Relaxed structures from a DFT study of interstitial B at the coincidence interface of Al-terminated θ-CuAl2(001) with O-terminated α-quartz SiO2(0001)

They can include metastable forms and reference structures, such as a clean host or a free molecule. Learned potentials proposed many of the starting structures, and made any amorphous part.

A slab (Al60BCu30O60Si25, net moment 1.7 μB), relaxed in r2SCAN with the first 33 atoms held:
176
Lattice="6.0007 6.0007 0 -12.0015 6.0007 0 0 0 34.44" pbc="T T F"
Si 0.973 8.276 14.96
Si -8.948 5.575 15.169
Si -3.844 6.82 15.224
Si -0.735 3.488 15.343
Si -7.188 10.127 15.366
O -0.461 8.734 15.455
O -10.153 6.341 15.935
O -2.442 6.659 16.078
O 3.544 3.689 16.25
O -8.274 4.513 16.232
O -5.091 6.608 16.162
O 2.003 7.923 16.155
O 0.512 3.317 16.334
O -2.027 3.926 16.295
Al -1.923 8.589 16.326
O -5.868 10.186 16.315
Al -11.251 5.637 17.222
Cu -9.641 8.009 17.177
Al -3.192 2.905 17.411
Al -2.028 5.475 17.397
Cu 2.129 6.307 17.576
Al 0.736 4.32 17.81
Al -5.433 6.169 17.845
Al 3.356 4.197 17.956
Al -7.807 4.883 18.028
Cu -5.854 8.768 18.124
Cu 0.384 1.928 18.578
Cu -5.693 3.621 18.627
Al 4.371 6.695 18.581
Al -0.073 6.829 18.58
Al -7.758 7.617 18.769
Cu -3.624 4.786 19.001
Al -4.044 9.908 18.999
O -8.609 7.802 6.536
O -3.502 9.714 6.499
O -0.251 0.685 6.575
O -3.264 3.976 6.569
O 1.544 5.707 6.674
O -10.897 6.518 7.413
O -6.266 7.832 7.608
O -2.167 4.128 7.744
O 2.67 5.835 7.822
Si -4.075 9.255 7.903
Si -7.908 7.77 7.986
Si -3.748 4.033 8.112
O -5.752 9.104 8.078
Si -0.337 0.581 8.186
Si 1.141 5.425 8.215
O -3.459 7.806 8.329
O -4.452 5.332 8.737
O -4.341 2.75 8.843
O 0.856 3.968 8.79
O -8.238 6.423 8.814
O 5.202 5.307 8.992
O -8.24 9.002 8.992
O -0.686 1.85 9.097
O 0.289 6.518 9.053
O -3.819 10.296 9.144
Si -3.896 6.705 9.4
Si -0.03 3.115 9.836
Si -7.514 10.154 9.838
Si -8.952 5.439 9.857
Si 0.896 7.782 9.875
O -2.597 6.332 10.292
O -1.212 4.041 10.403
O -5.058 7.265 10.376
O -0.262 8.588 10.649
O 3.324 4.899 10.69
O -7.794 4.75 10.75
O -9.932 6.253 10.876
O 1.949 7.185 10.942
O -6.46 9.519 10.897
O 0.881 2.592 11.07
Si -1.938 5.21 11.224
Si -5.687 8.237 11.476
Si -6.907 3.725 11.588
Si 2.693 5.965 11.696
Si -10.466 7.373 11.902
O -3.103 4.443 12.048
O -0.882 5.973 12.18
O -5.737 4.553 12.346
O -6.723 7.332 12.34
O -4.511 8.784 12.451
O 1.607 5.116 12.573
O 3.806 6.693 12.606
O -1.877 9.014 12.703
O -9.252 7.948 12.829
O 0.415 0.741 12.905
Si -4.311 4.619 13.085
Si 0.268 5.689 13.272
Si -3.317 9.238 13.383
Si -7.78 7.762 13.474
Si -1.005 0.797 13.673
O -4.025 6.044 13.836
O -9.486 4.76 13.883
O 0.762 7.033 13.977
O -7.145 9.104 14.12
O -4.252 3.468 14.194
O -0.402 4.702 14.352
O -1.114 2.177 14.515
O -7.862 6.651 14.663
O 4.765 5.63 14.765
O -3.392 8.397 14.838
Cu -1.884 8.473 18.865
Cu -9.759 6.349 19.178
Cu -1.03 4.28 19.518
Cu -4.091 7.407 19.539
Cu 2.044 7.695 19.584
Cu -7.034 10.348 19.706
Al -2.12 6.325 20.64
Al 0.958 5.451 20.771
Al -0.176 2.298 20.907
Al -5.109 5.428 20.856
Al -6.018 8.342 20.866
Al -0.099 8.394 20.877
Al -3.093 3.506 21.033
Al 2.861 3.498 20.956
Al 3.9 6.307 21.08
Al -7.975 6.392 21.065
Al -2.883 9.226 21.105
Al -4.908 11.172 21.148
Cu -10.088 7.377 21.928
Cu -1.011 4.402 22.011
Cu -6.989 4.387 22.057
Cu -4.04 7.334 22.112
Cu 1.924 7.408 22.052
Cu -7.023 10.323 22.133
Al 1.015 3.388 23.232
Al -0.099 0.423 23.285
Al -1.995 2.332 23.278
Al -4.982 3.442 23.273
Al -9.086 5.324 23.304
Al -3.046 5.339 23.272
Al 2.871 5.288 23.348
Al -6.075 6.435 23.3
Al -0.058 6.393 23.251
Al -8.054 8.311 23.274
Al -1.967 8.267 23.371
Al -4.986 9.38 23.355
Cu -7.031 4.375 24.426
Cu -1.006 4.357 24.435
Cu -10.06 7.36 24.487
Cu 1.96 7.372 24.485
Cu -7.056 10.352 24.515
Cu -4.044 7.359 24.562
Al -3.076 3.417 25.61
Al -7.987 6.445 25.631
Al -0.109 8.298 25.626
Al -5 11.331 25.649
Al -0.084 2.319 25.651
Al 2.921 3.379 25.714
Al -4.976 5.319 25.667
Al 0.991 5.327 25.691
Al -2.025 6.365 25.662
Al 3.991 6.41 25.673
Al -6.049 8.336 25.738
Al -3.096 9.413 25.674
Cu -7.037 4.376 26.713
Cu -1.046 4.358 26.941
Cu -10.007 7.314 27.009
Cu 1.889 7.404 26.975
Cu -7.026 10.355 26.996
Cu -4.032 7.37 27.098
Al -0.301 6.541 27.848
Al -0.157 0.474 27.901
Al -2.021 2.308 27.913
Al 1.058 3.445 27.912
Al -3.197 5.11 27.868
Al 2.866 5.316 27.93
Al -7.841 8.186 27.888
Al -4.829 9.641 27.886
Al -5.194 3.381 28.177
Al -8.829 5.381 28.22
Al -6.036 6.207 28.213
Al -2.027 8.566 28.226
B -7.007 4.375 28.804

A slab (Al60BCu30O60Si25, net moment 1.7 μB), relaxed in r2SCAN with the first 33 atoms held:
176
Lattice="6.0007 6.0007 0 -12.0015 6.0007 0 0 0 34.44" pbc="T T F"
Si 0.973 8.276 14.96
Si -8.948 5.575 15.169
Si -3.844 6.82 15.224
Si -0.735 3.488 15.343
Si -7.188 10.127 15.366
O -0.461 8.734 15.455
O -10.153 6.341 15.935
O -2.442 6.659 16.078
O 3.544 3.689 16.25
O -8.274 4.513 16.232
O -5.091 6.608 16.162
O 2.003 7.923 16.155
O 0.512 3.317 16.334
O -2.027 3.926 16.295
Al -1.923 8.589 16.326
O -5.868 10.186 16.315
Al -11.251 5.637 17.222
Cu -9.641 8.009 17.177
Al -3.192 2.905 17.411
Al -2.028 5.475 17.397
Cu 2.129 6.307 17.576
Al 0.736 4.32 17.81
Al -5.433 6.169 17.845
Al 3.356 4.197 17.956
Al -7.807 4.883 18.028
Cu -5.854 8.768 18.124
Cu 0.384 1.928 18.578
Cu -5.693 3.621 18.627
Al 4.371 6.695 18.581
Al -0.073 6.829 18.58
Al -7.758 7.617 18.769
Cu -3.624 4.786 19.001
Al -4.044 9.908 18.999
O -8.61 7.805 6.536
O -3.497 9.713 6.498
O -0.254 0.669 6.571
O -3.267 3.974 6.567
O 1.558 5.71 6.674
O -10.898 6.505 7.405
O -6.264 7.836 7.607
O -2.165 4.134 7.737
O 2.679 5.839 7.826
Si -4.072 9.256 7.904
Si -7.906 7.773 7.985
Si -3.744 4.035 8.112
O -5.75 9.109 8.076
Si -0.335 0.578 8.183
Si 1.149 5.43 8.214
O -3.458 7.808 8.331
O -4.45 5.333 8.736
O 0.861 3.973 8.79
O -8.237 6.427 8.813
O -4.329 2.752 8.85
O 5.205 5.312 9.002
O 0.294 6.523 9.048
O -8.237 9.005 8.991
O -0.679 1.855 9.085
O -3.816 10.299 9.142
Si -3.895 6.706 9.4
Si -0.027 3.118 9.831
Si -7.513 10.155 9.841
Si -8.949 5.442 9.856
Si 0.899 7.784 9.876
O -2.596 6.333 10.293
O -1.211 4.042 10.397
O -5.059 7.264 10.375
O -0.261 8.591 10.646
O -7.791 4.753 10.749
O 3.322 4.896 10.692
O -9.93 6.254 10.875
O 1.944 7.181 10.947
O -6.46 9.518 10.899
O 0.881 2.593 11.067
Si -1.935 5.209 11.223
Si -5.686 8.236 11.477
Si -6.905 3.727 11.586
Si 2.693 5.963 11.7
Si -10.465 7.376 11.9
O -3.099 4.442 12.049
O -0.877 5.971 12.177
O -5.733 4.554 12.343
O -6.721 7.331 12.342
O -4.508 8.783 12.45
O 1.61 5.113 12.579
O 3.808 6.692 12.605
O -1.875 9.017 12.701
O -9.251 7.951 12.826
O 0.417 0.743 12.903
Si -4.309 4.618 13.085
Si 0.269 5.689 13.273
Si -3.315 9.239 13.383
Si -7.78 7.763 13.474
Si -1.004 0.797 13.672
O -4.024 6.044 13.836
O -9.487 4.76 13.883
O 0.761 7.034 13.977
O -7.144 9.105 14.12
O -4.251 3.467 14.193
O -0.404 4.704 14.353
O -1.113 2.177 14.514
O -7.863 6.651 14.662
O 4.768 5.63 14.764
O -3.392 8.396 14.837
Cu -1.884 8.48 18.87
Cu -9.752 6.348 19.179
Cu -1.029 4.261 19.521
Cu -4.081 7.394 19.535
Cu 2.032 7.702 19.588
Cu -7.032 10.356 19.7
Al -2.11 6.311 20.633
Al 0.946 5.439 20.763
Al -6.006 8.346 20.84
Al -0.177 2.288 20.91
Al 2.859 3.512 20.942
Al -5.124 5.412 20.862
Al -0.119 8.392 20.893
Al -3.109 3.514 21.039
Al 3.895 6.301 21.074
Al -7.955 6.378 21.069
Al -2.884 9.228 21.109
Al -4.904 11.176 21.14
Cu -10.071 7.376 21.91
Cu -1.016 4.39 22.017
Cu 1.923 7.406 22.047
Cu -6.999 4.381 22.1
Cu -4.044 7.322 22.091
Cu -7.017 10.321 22.124
Al 1.018 3.374 23.215
Al -3.043 5.337 23.249
Al -0.074 6.398 23.216
Al -8.037 8.315 23.246
Al -0.076 0.434 23.267
Al -1.994 2.322 23.261
Al -4.998 3.445 23.295
Al -9.077 5.302 23.314
Al 2.876 5.281 23.33
Al -6.069 6.422 23.318
Al -4.978 9.373 23.306
Al -1.928 8.3 23.37
Cu -1.018 4.354 24.432
Cu -10.038 7.353 24.473
Cu -3.999 7.357 24.49
Cu 1.962 7.36 24.454
Cu -7.034 10.37 24.495
Cu -7.023 4.376 24.551
Al -7.95 6.471 25.55
Al -0.042 2.303 25.634
Al -3.081 3.427 25.621
Al 1.021 5.3 25.621
Al -1.941 6.397 25.638
Al 4.018 6.426 25.65
Al 2.899 3.387 25.658
Al -4.976 5.312 25.678
Al -0.071 8.337 25.673
Al -5.98 8.412 25.69
Al -3.102 9.403 25.672
Al -5.011 11.308 25.652
Cu -0.997 4.335 26.887
Cu -4.011 7.347 26.943
Cu 1.962 7.397 26.913
Cu -7.077 10.374 26.936
Cu -7.136 4.469 27.079
Cu -9.945 7.256 27.055
B -8.055 6.352 27.733
Al -0.167 0.473 27.885
Al -1.982 2.328 27.888
Al 1.057 3.394 27.904
Al -4.963 3.489 27.901
Al -3.045 5.261 27.895
Al 2.836 5.315 27.888
Al -0.024 6.346 27.927
Al -1.853 8.195 27.87
Al -9.53 4.887 27.976
Al -5.964 6.479 28.032
Al -7.97 8.446 28.029
Al -5.318 9.12 28.297
